Relaxed structures: TaS2

Superlattices of TaS2 and NbS2 were built with (0001) interfaces. Each has n planes of Ta and then n of Nb, and n was varied. Each stands free: its atoms and lattice relaxed, so the two kinds of layer share one in-plane lattice. The two pure crystals are given unstrained, in the same structure.

TaS2 (P63/mmc), relaxed in HSE06+D3(BJ):
{"group": "P6_3/mmc", "cell": {"a": 3.291, "c": 22.799}, "sites": [["S", "4f", "1/3", "2/3", 0.0673], ["S", "4f", "1/3", "2/3", 0.6823], ["Ta", "2a", 0, 0, 0], ["Ta", "2b", 0, 0, 0.25]]}

TaNbS4 (P3m1), 2 + 2 superlattice, relaxed in rVV10:
{"group": "P3m1", "cell": {"a": 3.388, "c": 23.838}, "sites": [["Nb", "1a", 0, 0, 0.0006], ["Nb", "1a", 0, 0, 0.2497], ["S", "1b", "1/3", "2/3", 0.184], ["S", "1b", "1/3", "2/3", 0.3156], ["S", "1b", "1/3", "2/3", 0.5643], ["S", "1b", "1/3", "2/3", 0.9353], ["S", "1c", "2/3", "1/3", 0.0659], ["S", "1c", "2/3", "1/3", 0.4345], ["S", "1c", "2/3", "1/3", 0.6846], ["S", "1c", "2/3", "1/3", 0.8158], ["Ta", "1a", 0, 0, 0.4994], ["Ta", "1a", 0, 0, 0.7502]]}

TaNbS4 (P3m1), 2 + 2 superlattice, relaxed in HSE06+D3(BJ):
{"group": "P3m1", "cell": {"a": 3.289, "c": 22.691}, "sites": [["Nb", "1a", 0, 0, 0.0009], ["Nb", "1a", 0, 0, 0.2495], ["S", "1b", "1/3", "2/3", 0.1816], ["S", "1b", "1/3", "2/3", 0.3175], ["S", "1b", "1/3", "2/3", 0.5669], ["S", "1b", "1/3", "2/3", 0.933], ["S", "1c", "2/3", "1/3", 0.0687], ["S", "1c", "2/3", "1/3", 0.4314], ["S", "1c", "2/3", "1/3", 0.6823], ["S", "1c", "2/3", "1/3", 0.8185], ["Ta", "1a", 0, 0, 0.4991], ["Ta", "1a", 0, 0, 0.7505]]}

TaNbS4 (P3m1), 4 + 4 superlattice, relaxed in r2SCAN+D3(BJ):
{"group": "P3m1", "cell": {"a": 3.346, "c": 47.386}, "sites": [["Nb", "1a", 0, 0, 0.0009], ["Nb", "1a", 0, 0, 0.1253], ["Nb", "1a", 0, 0, 0.2498], ["Nb", "1a", 0, 0, 0.3743], ["S", "1b", "1/3", "2/3", 0.0927], ["S", "1b", "1/3", "2/3", 0.1579], ["S", "1b", "1/3", "2/3", 0.2822], ["S", "1b", "1/3", "2/3", 0.467], ["S", "1b", "1/3", "2/3", 0.5922], ["S", "1b", "1/3", "2/3", 0.6572], ["S", "1b", "1/3", "2/3", 0.7823], ["S", "1b", "1/3", "2/3", 0.9685], ["S", "1c", "2/3", "1/3", 0.0333], ["S", "1c", "2/3", "1/3", 0.2174], ["S", "1c", "2/3", "1/3", 0.3417], ["S", "1c", "2/3", "1/3", 0.407], ["S", "1c", "2/3", "1/3", 0.5313], ["S", "1c", "2/3", "1/3", 0.718], ["S", "1c", "2/3", "1/3", 0.8431], ["S", "1c", "2/3", "1/3", 0.9081], ["Ta", "1a", 0, 0, 0.4991], ["Ta", "1a", 0, 0, 0.6247], ["Ta", "1a", 0, 0, 0.7502], ["Ta", "1a", 0, 0, 0.8757]]}

TaNbS4 (P3m1), 4 + 4 superlattice, relaxed in rVV10:
{"group": "P3m1", "cell": {"a": 3.388, "c": 47.677}, "sites": [["Nb", "1a", 0, 0, 0.0007], ["Nb", "1a", 0, 0, 0.1253], ["Nb", "1a", 0, 0, 0.2499], ["Nb", "1a", 0, 0, 0.3744], ["S", "1b", "1/3", "2/3", 0.0924], ["S", "1b", "1/3", "2/3", 0.1582], ["S", "1b", "1/3", "2/3", 0.2825], ["S", "1b", "1/3", "2/3", 0.4669], ["S", "1b", "1/3", "2/3", 0.5919], ["S", "1b", "1/3", "2/3", 0.6575], ["S", "1b", "1/3", "2/3", 0.7826], ["S", "1b", "1/3", "2/3", 0.968], ["S", "1c", "2/3", "1/3", 0.0334], ["S", "1c", "2/3", "1/3", 0.2172], ["S", "1c", "2/3", "1/3", 0.3416], ["S", "1c", "2/3", "1/3", 0.4074], ["S", "1c", "2/3", "1/3", 0.5318], ["S", "1c", "2/3", "1/3", 0.7177], ["S", "1c", "2/3", "1/3", 0.8427], ["S", "1c", "2/3", "1/3", 0.9083], ["Ta", "1a", 0, 0, 0.4993], ["Ta", "1a", 0, 0, 0.6247], ["Ta", "1a", 0, 0, 0.7501], ["Ta", "1a", 0, 0, 0.8755]]}

TaNbS4 (P3m1), 4 + 4 superlattice, relaxed in HSE06+D3(BJ):
{"group": "P3m1", "cell": {"a": 3.289, "c": 45.376}, "sites": [["Nb", "1a", 0, 0, 0.0009], ["Nb", "1a", 0, 0, 0.1254], ["Nb", "1a", 0, 0, 0.2499], ["Nb", "1a", 0, 0, 0.3743], ["S", "1b", "1/3", "2/3", 0.0914], ["S", "1b", "1/3", "2/3", 0.1593], ["S", "1b", "1/3", "2/3", 0.2838], ["S", "1b", "1/3", "2/3", 0.4653], ["S", "1b", "1/3", "2/3", 0.5906], ["S", "1b", "1/3", "2/3", 0.6587], ["S", "1b", "1/3", "2/3", 0.784], ["S", "1b", "1/3", "2/3", 0.9669], ["S", "1c", "2/3", "1/3", 0.0348], ["S", "1c", "2/3", "1/3", 0.2159], ["S", "1c", "2/3", "1/3", 0.3403], ["S", "1c", "2/3", "1/3", 0.4083], ["S", "1c", "2/3", "1/3", 0.533], ["S", "1c", "2/3", "1/3", 0.7163], ["S", "1c", "2/3", "1/3", 0.8416], ["S", "1c", "2/3", "1/3", 0.9097], ["Ta", "1a", 0, 0, 0.4991], ["Ta", "1a", 0, 0, 0.6247], ["Ta", "1a", 0, 0, 0.7501], ["Ta", "1a", 0, 0, 0.8757]]}

NbS2 (P63/mmc), relaxed in r2SCAN+D3(BJ):
{"group": "P6_3/mmc", "cell": {"a": 3.351, "c": 23.575}, "sites": [["Nb", "2a", 0, 0, 0], ["Nb", "2b", 0, 0, 0.25], ["S", "4f", "1/3", "2/3", 0.065], ["S", "4f", "1/3", "2/3", 0.6845]]}

NbS2 (P63/mmc), relaxed in rVV10:
{"group": "P6_3/mmc", "cell": {"a": 3.392, "c": 23.754}, "sites": [["Nb", "2a", 0, 0, 0], ["Nb", "2b", 0, 0, 0.25], ["S", "4f", "1/3", "2/3", 0.0655], ["S", "4f", "1/3", "2/3", 0.6841]]}

NbS2 (P63/mmc), relaxed in HSE06+D3(BJ):
{"group": "P6_3/mmc", "cell": {"a": 3.287, "c": 22.576}, "sites": [["Nb", "2a", 0, 0, 0], ["Nb", "2b", 0, 0, 0.25], ["S", "4f", "1/3", "2/3", 0.0683], ["S", "4f", "1/3", "2/3", 0.6817]]}
